Relaxed structures from a DFT study of AlMe3 adsorbed on chlorinated α-Al2O3(0001), with 5.1 terminal Cl and 5.1 bridging OH per nm²

They can include metastable forms and reference structures, such as a clean host or a free molecule. Learned potentials proposed many of the starting structures, and made any amorphous part.

A slab (Al57C3Cl14H23O84), relaxed in r2SCAN+rVV10 with the first 49 atoms held:
181
Lattice="12.5758 0 0 -6.2879 10.891 0 0 0 33" pbc="T T F"
Cl 7.958 1.451 5
Cl 3.473 2.996 5
Cl -1.035 4.543 5
Cl 7.07 6.114 5
Cl 2.557 7.667 5
Cl -1.926 9.218 5
Cl 6.163 10.778 5.001
H 1.761 1.189 6.833
H 9.84 2.751 6.829
H 5.354 4.301 6.833
H 0.86 5.86 6.831
H -3.632 7.416 6.831
H 4.453 8.972 6.831
H -0.038 10.528 6.832
Al 7.937 1.525 7.087
Al 3.446 3.079 7.087
Al -1.046 4.635 7.087
Al 7.04 6.192 7.087
Al 2.547 7.748 7.087
Al -1.944 9.303 7.087
Al 6.141 10.86 7.087
O 1.212 1.088 7.631
O 9.296 2.645 7.631
O 4.805 4.2 7.631
O 0.312 5.756 7.629
O -4.177 7.312 7.631
O 3.905 8.868 7.629
O -0.585 10.424 7.63
O 10.987 0.624 7.8
O 3.785 1.535 7.829
O 6.496 2.179 7.801
O -0.706 3.09 7.828
O 2.005 3.735 7.8
O 7.378 4.646 7.828
O -2.487 5.291 7.801
O 2.886 6.202 7.827
O 5.598 6.847 7.8
O -1.605 7.758 7.828
O 1.106 8.403 7.801
O 6.479 9.314 7.828
O -3.385 9.959 7.801
O 1.988 10.87 7.827
Al 5.338 1.126 8.641
Al 0.847 2.682 8.64
Al 8.931 4.238 8.641
Al 4.44 5.794 8.639
Al -0.051 7.349 8.64
Al -4.543 8.906 8.641
Al 3.542 10.462 8.64
Al 2.734 0.522 8.988
Al 10.819 2.076 8.984
Al 6.327 3.632 8.987
Al 1.838 5.187 8.988
Al -2.655 6.743 8.985
Al 5.429 8.299 8.986
Al 0.937 9.856 8.984
O 4.305 0.081 9.88
O 6.744 0.546 9.911
O 9.609 0.964 9.919
O -0.182 1.636 9.877
O 2.258 2.107 9.919
O 5.117 2.52 9.926
O 7.902 3.188 9.877
O 10.341 3.657 9.913
O 0.63 4.077 9.927
O 3.407 4.746 9.883
O 5.846 5.214 9.911
O 8.714 5.632 9.919
O -1.079 6.299 9.883
O 1.356 6.768 9.914
O 4.218 7.186 9.924
O 7.002 7.857 9.877
O -3.135 8.326 9.911
O -0.272 8.743 9.921
O 2.509 9.413 9.879
O 4.949 9.879 9.908
O -4.764 10.299 9.923
Al 12.559 0.005 10.73
Al 8.071 1.557 10.734
Al -0.91 4.667 10.74
Al 7.172 6.225 10.732
Al 2.68 7.783 10.736
Al -1.81 9.34 10.73
Al 3.582 3.118 10.75
Al 5.402 1.034 11.244
Al 0.921 2.587 11.248
Al 9.005 4.138 11.242
Al 4.505 5.701 11.25
Al 0.018 7.247 11.244
Al -4.477 8.811 11.243
Al 3.61 10.361 11.242
O 7.468 4.736 12.043
O 8.358 0.07 12.053
O 11.222 0.482 12.056
O 1.092 0.954 12.098
O 3.868 1.631 12.071
O 6.734 2.044 12.066
O 9.175 2.508 12.103
O -0.619 3.183 12.058
O 2.24 3.604 12.095
O 4.676 4.065 12.099
O -2.245 5.155 12.069
O 0.193 5.622 12.124
O 2.959 6.289 12.066
O 5.833 6.715 12.071
O 8.275 7.177 12.092
O -1.52 7.846 12.055
O 1.337 8.266 12.068
O 3.779 8.732 12.101
O 6.56 9.396 12.06
O -3.149 9.826 12.067
O -0.713 10.293 12.097
Al 2.658 0.521 13.008
Al 10.75 2.06 13.002
Al 6.253 3.624 12.981
Al 1.765 5.179 13.029
Al -2.734 6.737 12.985
Al 5.35 8.287 13.022
Al 0.861 9.855 12.988
Al 8.142 1.465 13.336
Al -0.839 4.567 13.343
Al 7.251 6.132 13.326
Al 2.738 7.689 13.33
Al -1.753 9.25 13.323
Al 6.341 10.791 13.322
Al 3.651 3.041 13.366
O 6.092 5.063 14.139
O 8.803 5.714 14.144
O -0.2 8.845 14.144
O -4.686 10.385 14.147
O 6.98 0.413 14.178
O 9.689 1.045 14.157
O 2.499 1.976 14.208
O 5.21 2.606 14.156
O -2 3.52 14.181
O 0.71 4.152 14.189
O 1.575 6.65 14.205
O 4.277 7.278 14.15
O -2.899 8.186 14.169
O 5.184 9.751 14.185
O -0.329 1.499 14.284
O 2.37 9.287 14.333
O 7.781 3.052 14.359
O 3.33 4.638 14.411
O -1.207 6.158 14.382
O 6.885 7.702 14.377
O -2.113 10.831 14.36
Al 5.537 1.06 14.892
Al 1.034 2.588 14.907
Al 9.135 4.173 14.894
Al 4.707 5.768 14.91
Al 0.121 7.306 14.873
Al -4.343 8.841 14.892
Al 3.737 10.392 14.896
H 11.753 1.385 15.117
H 7.216 2.953 15.145
H 1.826 9.204 15.134
H 2.778 4.609 15.24
H -1.796 6.067 15.152
H 6.422 7.477 15.223
H -2.647 10.704 15.165
H 1.457 4.867 16.427
H 2.747 6.114 16.631
Cl 5.444 6.274 16.843
Cl 5.526 1.149 16.984
Cl 0.716 2.264 16.961
Cl 9.164 4.299 16.981
Cl -0.056 7.617 16.984
Cl -4.205 9.001 16.972
Cl 3.617 10.394 16.984
C 2.236 5.261 17.082
H 2.943 4.483 17.379
H -0.839 4.553 18.58
Al 1.265 6.037 18.641
H 2.851 8.037 18.972
C -0.254 5.051 19.356
C 2.202 7.439 19.617
H -0.933 5.694 19.923
H 0.081 4.266 20.044
H 1.518 8.124 20.124
H 2.844 7.009 20.394

A slab (Al57C3Cl14H23O84), relaxed in r2SCAN+rVV10 with the first 49 atoms held:
181
Lattice="12.5758 0 0 -6.2879 10.891 0 0 0 33" pbc="T T F"
Cl 7.958 1.451 5
Cl 3.473 2.996 5
Cl -1.035 4.543 5
Cl 7.07 6.114 5
Cl 2.557 7.667 5
Cl -1.926 9.218 5
Cl 6.163 10.778 5.001
H 1.761 1.189 6.833
H 9.84 2.751 6.829
H 5.354 4.301 6.833
H 0.86 5.86 6.831
H -3.632 7.416 6.831
H 4.453 8.972 6.831
H -0.038 10.528 6.832
Al 7.937 1.525 7.087
Al 3.446 3.079 7.087
Al -1.046 4.635 7.087
Al 7.04 6.192 7.087
Al 2.547 7.748 7.087
Al -1.944 9.303 7.087
Al 6.141 10.86 7.087
O 1.212 1.088 7.631
O 9.296 2.645 7.631
O 4.805 4.2 7.631
O 0.312 5.756 7.629
O -4.177 7.312 7.631
O 3.905 8.868 7.629
O -0.585 10.424 7.63
O 10.987 0.624 7.8
O 3.785 1.535 7.829
O 6.496 2.179 7.801
O -0.706 3.09 7.828
O 2.005 3.735 7.8
O 7.378 4.646 7.828
O -2.487 5.291 7.801
O 2.886 6.202 7.827
O 5.598 6.847 7.8
O -1.605 7.758 7.828
O 1.106 8.403 7.801
O 6.479 9.314 7.828
O -3.385 9.959 7.801
O 1.988 10.87 7.827
Al 5.338 1.126 8.641
Al 0.847 2.682 8.64
Al 8.931 4.238 8.641
Al 4.44 5.794 8.639
Al -0.051 7.349 8.64
Al -4.543 8.906 8.641
Al 3.542 10.462 8.64
Al 2.736 0.52 8.989
Al 10.82 2.076 8.986
Al 6.327 3.631 8.985
Al 1.835 5.188 8.985
Al -2.655 6.746 8.987
Al 5.429 8.3 8.985
Al 0.938 9.855 8.986
O 4.305 0.078 9.884
O 6.744 0.546 9.911
O 9.612 0.965 9.919
O -0.181 1.631 9.884
O 2.253 2.101 9.914
O 5.117 2.519 9.923
O 7.901 3.19 9.877
O 10.34 3.659 9.912
O 0.626 4.076 9.921
O 3.407 4.746 9.877
O 5.847 5.212 9.905
O 8.71 5.633 9.922
O -1.085 6.304 9.882
O 1.354 6.769 9.91
O 4.218 7.187 9.919
O 7.004 7.86 9.877
O -3.131 8.331 9.921
O -0.273 8.742 9.927
O 2.512 9.412 9.876
O 4.952 9.88 9.913
O -4.759 10.3 9.929
Al 12.565 0 10.742
Al 8.071 1.558 10.733
Al 3.579 3.115 10.734
Al -0.911 4.671 10.734
Al 7.169 6.227 10.726
Al 2.679 7.781 10.733
Al -1.807 9.343 10.75
Al 5.405 1.034 11.248
Al 0.917 2.578 11.248
Al 9.001 4.142 11.244
Al 4.505 5.694 11.239
Al 0.011 7.256 11.246
Al -4.468 8.812 11.248
Al 3.615 10.364 11.241
O 8.366 0.069 12.044
O 5.832 6.706 12.049
O 11.229 0.487 12.069
O 1.093 0.949 12.125
O 3.859 1.622 12.059
O 6.734 2.047 12.068
O 9.176 2.509 12.095
O -0.622 3.179 12.055
O 2.236 3.599 12.067
O 4.677 4.067 12.095
O 7.46 4.73 12.056
O -2.251 5.158 12.069
O 0.186 5.625 12.1
O 2.967 6.293 12.055
O 8.28 7.181 12.101
O -1.525 7.853 12.078
O 1.342 8.267 12.066
O 3.783 8.732 12.1
O 6.569 9.408 12.06
O -3.152 9.826 12.104
O -0.713 10.288 12.097
Al 2.667 0.514 13.038
Al 10.745 2.069 12.995
Al 6.247 3.623 13.012
Al 1.758 5.183 12.998
Al -2.73 6.74 13.012
Al 5.356 8.286 12.989
Al 0.865 9.848 12.983
Al 8.151 1.467 13.328
Al 3.635 3.022 13.325
Al -0.85 4.577 13.329
Al 7.237 6.122 13.314
Al 2.75 7.687 13.336
Al -6.232 10.796 13.346
Al -1.739 9.265 13.364
O 6.992 0.399 14.143
O 9.7 1.046 14.149
O 5.178 2.616 14.134
O 0.701 4.17 14.149
O 8.782 5.724 14.149
O 2.481 1.975 14.194
O -2.005 3.523 14.172
O 6.081 5.085 14.178
O 1.59 6.638 14.183
O 4.302 7.268 14.152
O -2.892 8.207 14.23
O -0.182 8.832 14.158
O 5.185 9.743 14.181
O -4.688 10.375 14.213
O 3.27 4.614 14.341
O 6.848 7.725 14.271
O -0.31 1.5 14.367
O 7.782 3.039 14.377
O -1.216 6.164 14.361
O 2.389 9.276 14.352
O -2.059 10.871 14.395
Al 5.601 1.11 14.893
Al 1.038 2.635 14.899
Al 9.128 4.179 14.894
Al 4.634 5.722 14.894
Al 0.145 7.285 14.894
Al -4.372 8.804 14.898
Al 3.743 10.395 14.894
H 2.734 4.508 15.147
H 6.314 7.611 15.078
H 1.83 9.177 15.141
H 11.701 1.405 15.154
H 7.307 2.826 15.218
H -1.739 6.027 15.172
H -2.568 10.774 15.246
H 2.501 0.144 16.468
Cl 6.269 1.635 16.841
H -2.275 10.078 16.899
Cl 1.018 2.773 16.986
Cl 9.258 4.356 16.974
Cl 4.553 5.758 16.983
Cl 0.1 7.386 16.985
Cl 7.772 8.277 16.951
Cl 3.747 10.48 16.983
C -3.01 10.832 17.216
H 3.788 0.876 17.439
H 0.028 0.23 18.503
Al -3.964 9.966 18.736
H -2.17 8.19 19.241
C -5.658 10.727 19.325
C -2.919 8.732 19.825
H 6.306 9.994 19.858
H 0.797 0.669 20.017
H -3.547 7.988 20.323
H -2.378 9.261 20.616

A slab (Al57C3Cl14H23O84), relaxed in r2SCAN+rVV10 with the first 49 atoms held:
181
Lattice="12.5758 0 0 -6.2879 10.891 0 0 0 33" pbc="T T F"
Cl 7.958 1.451 5
Cl 3.473 2.996 5
Cl -1.035 4.543 5
Cl 7.07 6.114 5
Cl 2.557 7.667 5
Cl -1.926 9.218 5
Cl 6.163 10.778 5.001
H 1.761 1.189 6.833
H 9.84 2.751 6.829
H 5.354 4.301 6.833
H 0.86 5.86 6.831
H -3.632 7.416 6.831
H 4.453 8.972 6.831
H -0.038 10.528 6.832
Al 7.937 1.525 7.087
Al 3.446 3.079 7.087
Al -1.046 4.635 7.087
Al 7.04 6.192 7.087
Al 2.547 7.748 7.087
Al -1.944 9.303 7.087
Al 6.141 10.86 7.087
O 1.212 1.088 7.631
O 9.296 2.645 7.631
O 4.805 4.2 7.631
O 0.312 5.756 7.629
O -4.177 7.312 7.631
O 3.905 8.868 7.629
O -0.585 10.424 7.63
O 10.987 0.624 7.8
O 3.785 1.535 7.829
O 6.496 2.179 7.801
O -0.706 3.09 7.828
O 2.005 3.735 7.8
O 7.378 4.646 7.828
O -2.487 5.291 7.801
O 2.886 6.202 7.827
O 5.598 6.847 7.8
O -1.605 7.758 7.828
O 1.106 8.403 7.801
O 6.479 9.314 7.828
O -3.385 9.959 7.801
O 1.988 10.87 7.827
Al 5.338 1.126 8.641
Al 0.847 2.682 8.64
Al 8.931 4.238 8.641
Al 4.44 5.794 8.639
Al -0.051 7.349 8.64
Al -4.543 8.906 8.641
Al 3.542 10.462 8.64
Al 2.734 0.52 8.986
Al 10.819 2.076 8.986
Al 6.328 3.631 8.988
Al 1.838 5.187 8.987
Al -2.655 6.744 8.985
Al 5.428 8.3 8.985
Al 0.938 9.857 8.987
O 4.309 0.081 9.877
O 6.749 0.551 9.918
O 9.608 0.965 9.925
O -0.183 1.633 9.877
O 2.257 2.101 9.913
O 5.121 2.521 9.928
O 7.899 3.191 9.884
O 10.338 3.658 9.912
O 0.629 4.076 9.92
O 3.412 4.744 9.883
O 5.848 5.212 9.915
O 8.71 5.63 9.925
O -1.082 6.301 9.878
O 1.357 6.77 9.911
O 4.22 7.188 9.921
O 7.001 7.857 9.879
O -3.136 8.322 9.907
O -0.272 8.743 9.921
O 2.509 9.416 9.88
O 4.948 9.882 9.91
O -4.764 10.299 9.919
Al 12.562 0.002 10.734
Al 8.073 1.563 10.747
Al 3.581 3.111 10.744
Al -0.911 4.67 10.731
Al 7.171 6.227 10.736
Al 2.682 7.784 10.733
Al -1.813 9.34 10.728
Al 5.411 1.032 11.249
Al 0.922 2.583 11.243
Al 8.997 4.145 11.247
Al 4.509 5.692 11.246
Al 0.019 7.255 11.243
Al -4.475 8.807 11.241
Al 3.606 10.368 11.244
O -0.618 3.181 12.046
O 8.358 0.075 12.072
O 11.224 0.488 12.065
O 1.09 0.953 12.102
O 3.874 1.63 12.062
O 6.731 2.048 12.095
O 9.17 2.512 12.101
O 2.245 3.599 12.07
O 4.685 4.064 12.123
O 7.457 4.734 12.069
O -2.252 5.158 12.072
O 0.193 5.622 12.096
O 2.971 6.292 12.055
O 5.831 6.71 12.067
O 8.271 7.177 12.101
O -1.522 7.843 12.056
O 1.342 8.271 12.069
O 3.779 8.738 12.098
O 6.56 9.404 12.054
O -3.151 9.817 12.051
O -0.702 10.289 12.095
Al 2.666 0.505 13.005
Al 10.748 2.065 12.985
Al 6.253 3.626 13.03
Al 1.765 5.18 12.996
Al -2.733 6.738 13.008
Al 5.351 8.297 12.996
Al 0.861 9.856 13.009
Al -0.831 4.578 13.324
Al 7.228 6.137 13.331
Al 2.744 7.692 13.329
Al -1.744 9.239 13.318
Al -6.23 10.799 13.335
Al 8.139 1.478 13.356
Al 3.654 3.014 13.351
O 4.296 7.283 14.144
O 6.985 0.427 14.216
O 9.697 1.056 14.156
O 2.489 1.968 14.185
O 5.203 2.599 14.205
O -1.987 3.513 14.152
O 0.713 4.162 14.151
O 6.075 5.091 14.2
O 8.775 5.728 14.158
O 1.591 6.637 14.175
O -2.9 8.196 14.18
O -0.195 8.835 14.151
O 5.182 9.751 14.18
O -4.686 10.381 14.155
O 6.866 7.729 14.34
O -2.133 10.838 14.261
O -0.307 1.498 14.351
O 7.814 3.078 14.4
O 3.281 4.612 14.361
O -1.205 6.16 14.358
O 2.38 9.281 14.359
Al 5.514 1.03 14.92
Al 1.048 2.619 14.897
Al 9.181 4.202 14.875
Al 4.623 5.748 14.898
Al 0.149 7.291 14.892
Al -4.344 8.841 14.898
Al 3.741 10.401 14.894
H 11.719 1.39 15.147
H 6.327 7.632 15.145
H -2.604 10.714 15.108
H 7.263 2.991 15.218
H 2.725 4.514 15.154
H -1.7 6.001 15.188
H 1.842 9.164 15.163
H 6.829 4.14 16.524
Cl 5.102 0.562 16.937
H 7.447 2.452 16.917
Cl 9.843 4.627 16.885
Cl 1.022 2.71 16.985
Cl 4.531 5.913 16.983
Cl 0.189 7.386 16.979
Cl -4.43 8.849 16.984
Cl 3.714 10.513 16.984
C 6.932 3.354 17.281
H 5.921 3.067 17.566
H 7.175 6.522 18.633
Al 8.047 4.095 18.752
H 9.523 2.02 19.139
C 7.632 5.887 19.394
C 9.142 2.836 19.76
H 8.519 6.407 19.768
H 10.003 3.32 20.23
H 6.925 5.839 20.23
H 8.566 2.373 20.568

A slab (Al57C3Cl14H23O84), relaxed in r2SCAN+rVV10 with the first 49 atoms held:
181
Lattice="12.5758 0 0 -6.2879 10.891 0 0 0 33" pbc="T T F"
Cl 7.958 1.451 5
Cl 3.473 2.996 5
Cl -1.035 4.543 5
Cl 7.07 6.114 5
Cl 2.557 7.667 5
Cl -1.926 9.218 5
Cl 6.163 10.778 5.001
H 1.761 1.189 6.833
H 9.84 2.751 6.829
H 5.354 4.301 6.833
H 0.86 5.86 6.831
H -3.632 7.416 6.831
H 4.453 8.972 6.831
H -0.038 10.528 6.832
Al 7.937 1.525 7.087
Al 3.446 3.079 7.087
Al -1.046 4.635 7.087
Al 7.04 6.192 7.087
Al 2.547 7.748 7.087
Al -1.944 9.303 7.087
Al 6.141 10.86 7.087
O 1.212 1.088 7.631
O 9.296 2.645 7.631
O 4.805 4.2 7.631
O 0.312 5.756 7.629
O -4.177 7.312 7.631
O 3.905 8.868 7.629
O -0.585 10.424 7.63
O 10.987 0.624 7.8
O 3.785 1.535 7.829
O 6.496 2.179 7.801
O -0.706 3.09 7.828
O 2.005 3.735 7.8
O 7.378 4.646 7.828
O -2.487 5.291 7.801
O 2.886 6.202 7.827
O 5.598 6.847 7.8
O -1.605 7.758 7.828
O 1.106 8.403 7.801
O 6.479 9.314 7.828
O -3.385 9.959 7.801
O 1.988 10.87 7.827
Al 5.338 1.126 8.641
Al 0.847 2.682 8.64
Al 8.931 4.238 8.641
Al 4.44 5.794 8.639
Al -0.051 7.349 8.64
Al -4.543 8.906 8.641
Al 3.542 10.462 8.64
Al 2.736 0.519 8.988
Al 10.819 2.076 8.983
Al 6.326 3.633 8.985
Al 1.837 5.189 8.988
Al -2.656 6.744 8.985
Al 5.429 8.299 8.988
Al 0.939 9.854 8.988
O 4.31 0.076 9.883
O 6.745 0.545 9.912
O 9.61 0.962 9.922
O -0.183 1.633 9.878
O 2.256 2.103 9.913
O 5.117 2.52 9.922
O 7.898 3.19 9.875
O 10.339 3.656 9.904
O 0.627 4.076 9.92
O 3.407 4.749 9.883
O 5.845 5.214 9.912
O 8.709 5.632 9.918
O -1.08 6.304 9.876
O 1.361 6.774 9.919
O 4.218 7.187 9.928
O 7.002 7.858 9.88
O -3.134 8.325 9.913
O -0.267 8.744 9.927
O 2.511 9.412 9.884
O 4.949 9.88 9.913
O -4.762 10.299 9.923
Al 12.563 0.003 10.735
Al 8.07 1.56 10.728
Al 3.58 3.116 10.737
Al -0.914 4.673 10.726
Al 7.172 6.226 10.735
Al 2.683 7.786 10.749
Al -1.808 9.334 10.742
Al 5.407 1.024 11.246
Al 0.919 2.587 11.244
Al 8.998 4.142 11.236
Al 4.505 5.699 11.248
Al 0.023 7.255 11.249
Al -4.47 8.808 11.246
Al 3.609 10.365 11.247
O -2.253 5.15 12.047
O 8.354 0.063 12.059
O 11.225 0.486 12.072
O 1.09 0.954 12.1
O 3.87 1.624 12.058
O 6.728 2.043 12.064
O 9.168 2.512 12.087
O -0.623 3.177 12.053
O 2.24 3.602 12.072
O 4.679 4.067 12.103
O 7.459 4.737 12.051
O 0.197 5.622 12.095
O 2.968 6.295 12.083
O 5.832 6.712 12.07
O 8.277 7.175 12.101
O -1.516 7.854 12.058
O 1.345 8.269 12.096
O 3.785 8.733 12.11
O 6.566 9.403 12.059
O -3.146 9.824 12.07
O -0.705 10.289 12.117
Al 2.663 0.513 13
Al 10.739 2.075 12.994
Al 6.252 3.625 12.999
Al 1.756 5.187 13.018
Al -2.722 6.729 13.001
Al 5.359 8.287 13.002
Al 0.864 9.85 13.031
Al 8.125 1.471 13.316
Al 3.645 3.02 13.333
Al -0.848 4.572 13.316
Al 7.247 6.129 13.332
Al -1.737 9.242 13.345
Al -6.222 10.802 13.333
Al 2.75 7.695 13.359
O 9.674 1.065 14.122
O 6.984 0.422 14.189
O 2.488 1.97 14.178
O 5.196 2.609 14.158
O -2.003 3.527 14.175
O 0.698 4.168 14.153
O 6.086 5.08 14.174
O 8.791 5.714 14.156
O 1.582 6.658 14.234
O 4.306 7.271 14.176
O -2.9 8.193 14.181
O -0.187 8.835 14.194
O 5.198 9.742 14.183
O -4.675 10.386 14.154
O 7.765 3.06 14.329
O -1.235 6.169 14.253
O 6.879 7.72 14.35
O -0.306 1.496 14.363
O 3.274 4.612 14.36
O 2.43 9.301 14.395
O -2.108 10.838 14.36
Al 5.538 1.067 14.901
Al 1.046 2.625 14.892
Al 9.129 4.17 14.897
Al 4.647 5.717 14.897
Al 0.101 7.274 14.922
Al -4.339 8.841 14.896
Al 3.779 10.448 14.869
H 7.237 2.953 15.14
H -1.719 6.073 15.097
H 11.763 1.346 15.188
H 2.75 4.482 15.171
H 6.345 7.601 15.154
H 1.988 9.068 15.243
H -2.655 10.731 15.157
H 3.127 8.188 16.56
Cl 10.551 0.206 16.871
Cl -0.554 7.014 16.918
H 1.618 9.17 16.94
Cl 5.541 1.119 16.992
Cl 1.106 2.751 16.979
Cl 9.012 4.143 16.983
Cl 4.677 5.718 16.989
Cl -4.391 8.929 16.984
C 2.411 8.507 17.326
H 1.922 7.599 17.678
H 5.635 8.239 18.596
Al 3.384 9.494 18.751
H 7.95 0.482 19.124
C 5.06 8.727 19.387
C 2.388 10.843 19.747
H 5.707 9.476 19.851
H 4.868 7.964 20.148
H 9.332 0.703 20.196
H 1.825 10.39 20.57

A slab (Al57C3Cl14H23O84), relaxed in r2SCAN+rVV10 with the first 49 atoms held:
181
Lattice="12.5758 0 0 -6.2879 10.891 0 0 0 33" pbc="T T F"
Cl 7.958 1.451 5
Cl 3.473 2.996 5
Cl -1.035 4.543 5
Cl 7.07 6.114 5
Cl 2.557 7.667 5
Cl -1.926 9.218 5
Cl 6.163 10.778 5.001
H 1.761 1.189 6.833
H 9.84 2.751 6.829
H 5.354 4.301 6.833
H 0.86 5.86 6.831
H -3.632 7.416 6.831
H 4.453 8.972 6.831
H -0.038 10.528 6.832
Al 7.937 1.525 7.087
Al 3.446 3.079 7.087
Al -1.046 4.635 7.087
Al 7.04 6.192 7.087
Al 2.547 7.748 7.087
Al -1.944 9.303 7.087
Al 6.141 10.86 7.087
O 1.212 1.088 7.631
O 9.296 2.645 7.631
O 4.805 4.2 7.631
O 0.312 5.756 7.629
O -4.177 7.312 7.631
O 3.905 8.868 7.629
O -0.585 10.424 7.63
O 10.987 0.624 7.8
O 3.785 1.535 7.829
O 6.496 2.179 7.801
O -0.706 3.09 7.828
O 2.005 3.735 7.8
O 7.378 4.646 7.828
O -2.487 5.291 7.801
O 2.886 6.202 7.827
O 5.598 6.847 7.8
O -1.605 7.758 7.828
O 1.106 8.403 7.801
O 6.479 9.314 7.828
O -3.385 9.959 7.801
O 1.988 10.87 7.827
Al 5.338 1.126 8.641
Al 0.847 2.682 8.64
Al 8.931 4.238 8.641
Al 4.44 5.794 8.639
Al -0.051 7.349 8.64
Al -4.543 8.906 8.641
Al 3.542 10.462 8.64
Al 2.735 0.52 8.987
Al 10.819 2.076 8.985
Al 6.328 3.632 8.987
Al 1.837 5.187 8.986
Al -2.655 6.744 8.986
Al 5.43 8.3 8.986
Al 0.938 9.856 8.986
O 4.307 0.079 9.881
O 6.746 0.546 9.912
O 9.609 0.965 9.922
O -0.183 1.635 9.879
O 2.256 2.102 9.913
O 5.118 2.52 9.925
O 7.901 3.19 9.881
O 10.339 3.658 9.913
O 0.628 4.076 9.923
O 3.41 4.745 9.879
O 5.849 5.214 9.914
O 8.711 5.632 9.925
O -1.082 6.301 9.88
O 1.356 6.768 9.91
O 4.221 7.187 9.921
O 7.003 7.858 9.88
O -3.135 8.326 9.914
O -0.272 8.743 9.922
O 2.511 9.414 9.878
O 4.95 9.881 9.91
O -4.763 10.299 9.924
Al 12.562 0.004 10.736
Al 8.071 1.559 10.737
Al 3.58 3.116 10.738
Al -0.912 4.67 10.737
Al 7.173 6.228 10.738
Al 2.681 7.782 10.734
Al -1.81 9.339 10.737
Al 5.408 1.03 11.246
Al 0.916 2.585 11.244
Al 9.001 4.142 11.246
Al 4.511 5.698 11.245
Al 0.017 7.253 11.243
Al -4.474 8.809 11.246
Al 3.611 10.363 11.244
O 8.361 0.07 12.056
O 11.223 0.487 12.065
O 1.087 0.955 12.102
O 3.868 1.624 12.062
O 6.733 2.043 12.071
O 9.173 2.511 12.103
O -0.622 3.182 12.057
O 2.241 3.599 12.071
O 4.681 4.066 12.106
O 7.462 4.736 12.062
O -2.25 5.157 12.072
O 0.189 5.622 12.104
O 2.97 6.291 12.056
O 5.835 6.712 12.072
O 8.274 7.178 12.105
O -1.521 7.848 12.058
O 1.342 8.265 12.063
O 3.783 8.732 12.098
O 6.562 9.403 12.058
O -3.148 9.824 12.071
O -0.708 10.29 12.104
Al 2.656 0.514 13.002
Al 10.745 2.066 12.998
Al 6.254 3.623 13.003
Al 1.762 5.181 12.998
Al -2.731 6.738 13.001
Al 5.352 8.296 13.005
Al 0.868 9.846 12.999
Al 8.147 1.46 13.338
Al 3.649 3.02 13.339
Al -0.841 4.576 13.338
Al 7.242 6.132 13.339
Al 2.75 7.689 13.331
Al -1.74 9.244 13.336
Al 6.338 10.795 13.334
O 6.986 0.411 14.181
O 9.696 1.052 14.162
O 2.492 1.97 14.189
O 5.2 2.606 14.159
O -1.997 3.524 14.183
O 0.713 4.163 14.16
O 6.085 5.08 14.187
O 8.796 5.718 14.16
O 1.595 6.634 14.178
O 4.3 7.276 14.153
O -2.898 8.192 14.182
O -0.189 8.829 14.152
O 5.183 9.749 14.187
O -4.682 10.388 14.152
O -0.314 1.504 14.334
O 2.378 9.279 14.335
O 7.772 3.055 14.353
O 3.286 4.613 14.36
O -1.204 6.168 14.365
O 6.878 7.722 14.361
O -2.104 10.834 14.368
Al 5.546 1.062 14.897
Al 1.043 2.615 14.896
Al 9.134 4.171 14.895
Al 4.643 5.736 14.899
Al 0.156 7.289 14.896
Al -4.339 8.846 14.899
Al 3.741 10.397 14.938
H 11.701 1.415 15.123
H 1.822 9.166 15.126
H 7.231 2.946 15.156
H 2.729 4.517 15.151
H -1.756 6.062 15.159
H 6.342 7.609 15.165
H -2.65 10.72 15.165
C 3.669 10.424 16.878
Cl 5.601 1.15 16.988
Cl 0.954 2.639 16.985
Cl 9.121 4.212 16.985
Cl 4.633 5.86 16.986
Cl 0.197 7.41 16.983
Cl -4.346 8.946 16.982
H 2.71 10.834 17.215
H 10.767 0.163 17.264
H 3.803 9.408 17.263
H 10.733 1.968 19.27
H 2.392 8.245 19.343
H 8.971 1.874 19.376
H 1.285 9.624 19.352
Al 3.706 10.428 19.634
Cl 5.643 9.556 19.746
C 9.904 1.471 19.78
C 2.196 9.218 19.8
H 9.953 1.78 20.829
H 1.97 9.028 20.854
